Hf4FeAl2O (P-3m1)

This crystal was modelled from Ti4FeAl2O (P-3m1; itself a constructed crystal) by replacing Ti by Mn, then replacing Mn by Hf.

The geometry is from PBEsol (VASP, 520 eV cutoff) under symmetry constraints. Single-point runs followed with TASK (VASP). Values from the machine-learned potential SevenNet-0 and r2SCAN (VASP) follow a separate relaxation.

Computing times, on virtual CPUs of a shared Intel Xeon server
Method | k-points | One run
PBEsol (VASP) | 15×15×2 | not given
TASK (VASP) | 15×15×2 | not given
r2SCAN (VASP) | 15×15×2 | not given
SevenNet-0 | n/a | under 1 s on 1 CPU
PBEsol+DMFT (w2dynamics) | 14×14×2 | 5.1 min on 8 CPUs
One run is the wall time to compute the 8-atom cell from scratch, at fixed geometry with those k-points, plus any analysis of its bands, orbitals and charges, which differs between methods. DMFT's k-points and times are for primitive cells, which can have fewer atoms, and one run covers its bands and all the iterations of its loop.

TASK is a meta-GGA for band gaps, whose exchange depends strongly on the kinetic energy density, with LDA correlation. The density of states is a broadened average over interpolated bands, and can be 20% or more from the value at the Fermi level itself. The spins were started parallel, and another order may lie lower.

Trigonal, P-3m1 (No. 164), with a = 3.120 Å, c = 15.549 Å
O 1b (0, 0, 1/2)
Al 2d (2/3, 1/3, 0.2674)
Hf 2d (1/3, 2/3, 0.1148), 2d (1/3, 2/3, 0.4124)
Fe 1a (0, 0, 0)

Property | Method and value
Formation energy (eV/atom) | PBEsol gives −0.752
Spin moment per atom (μB) | PBEsol gives 0.02, TASK gives 0.10, r2SCAN gives 0.18
Volume per atom (Å³) | PBEsol gives 16.39, SevenNet-0 gives 17.16
Bulk modulus (GPa) | SevenNet-0 gives 131
Density of states at E_F (states/eV per atom) | PBEsol gives 0.59, TASK gives 0.51, r2SCAN gives 0.56

It has no band gap in PBEsol, and the states at the Fermi level are mainly Hf d and Fe d. The hybrid HSE06 in the program VASP has no result, as it failed a test of convergence. Dynamical mean-field theory (PBEsol+DMFT in w2dynamics; U = 7.2 eV and J = 0.82 eV on Fe d; a static U of 8 eV on O p) describes the paramagnet at 600 K. Such results depend on U and J, and some true Mott insulators stay metals. The paramagnet is a Fermi liquid. It has a mass enhancement of 1.1 and no large unscreened d moment.

At 0 K, SevenNet-0 finds it unstable, with imaginary vibration in a supercell of 32 atoms (down to 123i cm⁻¹).